Relaxed structures: Im-3m Ta(110) on P21/c ZnAs2(100)

16 cells of Ta(110) on 2 of ZnAs2(100), with [1-11] along [011]; the film is strained by +3.4% and −3.8% in the plane and +0.1% along its normal. The learned potential PET-MAD placed the film on the substrate, for up to three pairs of terminations. DFT then relaxed up to 6 Å on each side of the interface, with the rest of the substrate held and the rest of the film rigid, and the same atoms of each slab alone.

The interface (As96Ta80Zn48), relaxed in r2SCAN+rVV10:
224
Lattice="7.6511 7.9776 0 -7.6511 7.9776 0 0 0 50.4" pbc="T T F"
As -0.397 4.96 7.024
As -3.429 8.95 7.023
As 4.222 8.95 7.023
As -0.397 12.937 7.024
Zn -2.753 4.982 7.573
Zn -1.074 8.971 7.57
Zn 6.577 8.971 7.57
Zn -2.753 12.96 7.573
As -0.031 6.935 8.448
As -3.8 10.922 8.448
As 3.852 10.922 8.448
As -0.031 14.913 8.448
As -0.066 3.022 8.503
As -3.76 7.013 8.506
As 3.891 7.013 8.506
As -0.066 11 8.503
Zn 1.919 2.98 9.913
Zn -5.747 6.97 9.91
Zn 1.904 6.97 9.91
Zn 1.919 10.958 9.913
As -1.962 3 10.064
As -1.864 6.988 10.068
As 5.787 6.988 10.068
As -1.962 10.977 10.064
As 1.952 4.976 11.248
As -5.778 8.964 11.248
As 1.873 8.964 11.248
As 1.952 12.954 11.248
Zn -1.927 4.994 11.416
Zn -1.898 8.985 11.415
Zn 5.753 8.985 11.415
Zn -1.927 12.972 11.416
As 0.058 0.979 12.848
As -3.883 4.968 12.848
As 0.085 4.999 12.807
As 3.768 4.968 12.848
As -3.911 8.988 12.807
As 0.058 8.957 12.848
As 3.741 8.988 12.807
As 0.085 12.976 12.807
As 0.574 2.997 14.138
As -4.4 6.986 14.138
As 3.251 6.986 14.138
As 0.574 10.975 14.138
Zn 0.772 6.97 14.169
Zn -4.597 10.959 14.169
Zn 3.054 10.959 14.169
Zn 0.772 14.948 14.169
Zn -0.771 2.992 16.172
Zn -3.054 6.981 16.172
As -0.574 6.965 16.203
Zn 4.597 6.981 16.172
As -3.251 10.954 16.203
Zn -0.771 10.97 16.172
As 4.4 10.954 16.203
As -0.574 14.943 16.203
As -0.058 1.005 17.493
As -3.768 4.994 17.493
As -0.085 4.963 17.534
As 3.883 4.994 17.493
As -3.74 8.952 17.534
As -0.058 8.983 17.493
As 3.911 8.952 17.534
As -0.085 12.941 17.534
Zn 1.917 4.983 18.956
Zn -5.743 8.971 18.956
Zn 1.908 8.971 18.956
Zn 1.917 12.96 18.956
As -1.949 4.982 19.084
As -1.877 8.971 19.084
As 5.774 8.971 19.084
As -1.949 12.96 19.084
As 1.877 2.989 20.301
As -5.702 6.978 20.301
As 1.949 6.978 20.301
As 1.877 10.966 20.301
Zn -1.908 2.988 20.429
Zn -1.917 6.977 20.429
Zn 5.734 6.977 20.429
Zn -1.908 10.966 20.429
As 0.058 2.977 21.892
As -3.883 6.966 21.892
As 0.085 6.996 21.851
As 3.768 6.966 21.892
As -3.911 10.985 21.851
As 0.058 10.955 21.892
As 3.74 10.985 21.851
As 0.085 14.974 21.851
Zn 0.772 0.99 23.212
Zn -4.597 4.979 23.212
As 0.574 4.995 23.181
Zn 3.054 4.979 23.212
As -4.4 8.984 23.181
Zn 0.772 8.968 23.212
As 3.251 8.984 23.181
As 0.574 12.973 23.181
As -0.574 0.985 25.247
As -3.251 4.974 25.247
Zn -0.772 4.99 25.216
As 4.4 4.974 25.247
Zn -3.054 8.978 25.216
As -0.574 8.963 25.247
Zn 4.597 8.978 25.216
Zn -0.771 12.967 25.216
As -0.058 3.003 26.537
As -3.768 6.992 26.537
As 3.883 6.992 26.537
As -0.058 10.98 26.537
As -0.085 6.961 26.577
As 3.911 10.95 26.577
As -3.74 10.95 26.577
As -0.085 14.939 26.577
Zn -5.738 7.016 27.99
Zn 1.913 10.917 27.996
As -1.863 2.982 28.109
Zn 1.908 3.093 28.062
Zn 1.93 6.885 28.069
As -1.926 6.982 28.11
As 5.691 7.002 28.109
As -1.896 10.975 28.111
As 1.887 12.959 29.322
Zn -1.752 4.977 29.406
As 2.079 8.938 29.392
As -5.832 9.009 29.366
Zn -1.913 8.979 29.436
Zn -2.048 12.983 29.401
Zn 5.733 8.981 29.46
As 1.894 4.987 29.658
As -3.78 5.086 30.705
As -0.06 12.891 30.74
As -3.927 8.869 30.816
As 0.131 9.107 30.787
As -0.023 0.898 30.945
As 3.889 9.093 31.005
As -0.034 4.963 31.126
As 3.852 5.02 31.091
Zn -4.253 6.894 32.203
Zn 0.421 11.072 32.203
Zn 0.088 2.877 32.273
Zn 3.749 7.082 32.273
As 4.189 11.444 32.533
As -0.325 14.584 32.507
As 0.5 7.575 32.623
As -4.31 10.435 32.62
Ta 3.697 4.79 34.021
Ta 0.152 5.237 34.003
Ta 3.979 9.218 34.134
Ta -0.134 0.809 34.194
Ta -1.675 3.201 34.383
Ta -3.196 5.678 34.396
Ta 5.532 6.819 34.368
Ta -1.363 7.705 34.386
Ta -4.402 8.32 34.43
Ta 0.599 9.681 34.432
Ta -2.443 10.302 34.384
Ta 2.46 11.7 34.392
Ta -0.605 12.328 34.39
Ta 1.382 14.286 34.392
Ta 1.667 2.841 34.493
Ta 2.179 7.186 34.49
Ta 1.926 5.017 36.547
Ta -1.448 5.48 36.606
Ta -6.187 8.547 36.626
Ta 5.746 9.003 36.568
Ta 2.387 9.458 36.618
Ta 4.288 11.457 36.645
Ta -2.353 12.528 36.606
Ta -0.442 14.526 36.645
Ta -0.015 3.035 36.662
Ta -4.751 6.001 36.703
Ta 3.863 6.992 36.653
Ta 0.445 7.458 36.677
Ta -2.866 8.007 36.713
Ta -0.94 10.001 36.713
Ta -4.246 10.552 36.677
Ta 0.945 12.005 36.7
Ta -0.228 0.777 38.976
Ta 1.684 2.772 38.976
Ta -1.663 3.27 38.976
Ta 3.597 4.766 38.976
Ta 0.25 5.265 38.976
Ta -3.098 5.763 38.976
Ta 5.51 6.76 38.976
Ta 2.163 7.259 38.976
Ta -1.185 7.758 38.976
Ta -4.532 8.256 38.976
Ta 4.075 9.253 38.976
Ta 0.728 9.752 38.976
Ta -2.619 10.251 38.976
Ta 2.641 11.746 38.976
Ta -0.707 12.245 38.976
Ta 1.206 14.239 38.976
Ta 0.011 3.023 41.336
Ta -3.337 3.521 41.336
Ta 1.923 5.017 41.336
Ta -1.424 5.516 41.336
Ta -4.771 6.014 41.336
Ta 3.836 7.011 41.336
Ta 0.489 7.51 41.336
Ta -2.859 8.009 41.336
Ta -6.206 8.507 41.336
Ta 5.749 9.006 41.336
Ta 2.402 9.504 41.336
Ta -0.946 10.003 41.336
Ta -4.293 10.502 41.336
Ta 0.967 11.997 41.336
Ta -2.38 12.496 41.336
Ta -0.468 14.49 41.336
Ta -0.231 0.779 43.537
Ta 1.682 2.774 43.537
Ta -1.666 3.272 43.537
Ta 3.594 4.768 43.537
Ta 0.247 5.267 43.537
Ta -3.1 5.765 43.537
Ta 5.507 6.763 43.537
Ta 2.16 7.261 43.537
Ta -1.187 7.76 43.537
Ta -4.535 8.258 43.537
Ta 4.073 9.256 43.537
Ta 0.725 9.754 43.537
Ta -2.622 10.253 43.537
Ta 2.638 11.749 43.537
Ta -0.709 12.247 43.537
Ta 1.203 14.242 43.537

The strained slab of Im-3m Ta(110) alone (Ta80), relaxed in r2SCAN+rVV10:
80
Lattice="7.6511 7.9776 0 -7.6511 7.9776 0 0 0 22.4" pbc="T T F"
Ta -0.24 0.794 6.647
Ta 1.674 2.789 6.647
Ta -1.675 3.288 6.647
Ta 3.586 4.784 6.646
Ta 0.239 5.282 6.647
Ta -3.108 5.78 6.647
Ta 5.499 6.778 6.647
Ta 2.15 7.276 6.647
Ta -1.196 7.775 6.647
Ta -4.543 8.273 6.647
Ta 4.064 9.27 6.646
Ta 0.717 9.769 6.647
Ta -2.631 10.268 6.646
Ta 2.63 11.764 6.646
Ta -0.718 12.262 6.647
Ta 1.194 14.257 6.647
Ta -0.001 3.037 8.871
Ta -3.348 3.536 8.871
Ta 1.912 5.032 8.871
Ta -1.435 5.53 8.871
Ta -4.783 6.029 8.871
Ta 3.824 7.026 8.871
Ta 0.477 7.525 8.871
Ta -2.87 8.024 8.871
Ta -6.217 8.522 8.871
Ta 5.737 9.021 8.871
Ta 2.39 9.519 8.871
Ta -0.958 10.018 8.871
Ta -4.305 10.517 8.871
Ta 0.955 12.012 8.871
Ta -2.392 12.511 8.871
Ta -0.479 14.505 8.871
Ta -0.24 0.793 11.201
Ta 1.673 2.787 11.201
Ta -1.674 3.286 11.201
Ta 3.586 4.781 11.201
Ta 0.238 5.28 11.201
Ta -3.109 5.779 11.201
Ta 5.498 6.776 11.201
Ta 2.151 7.274 11.201
Ta -1.196 7.773 11.201
Ta -4.543 8.272 11.201
Ta 4.064 9.269 11.201
Ta 0.717 9.767 11.201
Ta -2.631 10.266 11.201
Ta 2.629 11.762 11.201
Ta -0.718 12.26 11.201
Ta 1.195 14.255 11.201
Ta -0.001 3.038 13.562
Ta -3.348 3.537 13.562
Ta 1.912 5.032 13.562
Ta -1.435 5.531 13.562
Ta -4.783 6.03 13.562
Ta 3.825 7.027 13.562
Ta 0.477 7.525 13.562
Ta -2.87 8.024 13.562
Ta -6.217 8.523 13.562
Ta 5.738 9.021 13.562
Ta 2.39 9.52 13.562
Ta -0.957 10.018 13.562
Ta -4.304 10.517 13.562
Ta 0.956 12.013 13.562
Ta -2.392 12.511 13.562
Ta -0.479 14.506 13.562
Ta -0.243 0.795 15.762
Ta 1.67 2.789 15.762
Ta -1.677 3.288 15.762
Ta 3.583 4.784 15.762
Ta 0.236 5.282 15.762
Ta -3.112 5.781 15.762
Ta 5.496 6.778 15.762
Ta 2.148 7.277 15.762
Ta -1.199 7.775 15.762
Ta -4.546 8.274 15.762
Ta 4.061 9.271 15.762
Ta 0.714 9.77 15.762
Ta -2.634 10.268 15.762
Ta 2.627 11.764 15.762
Ta -0.721 12.263 15.762
Ta 1.192 14.257 15.762
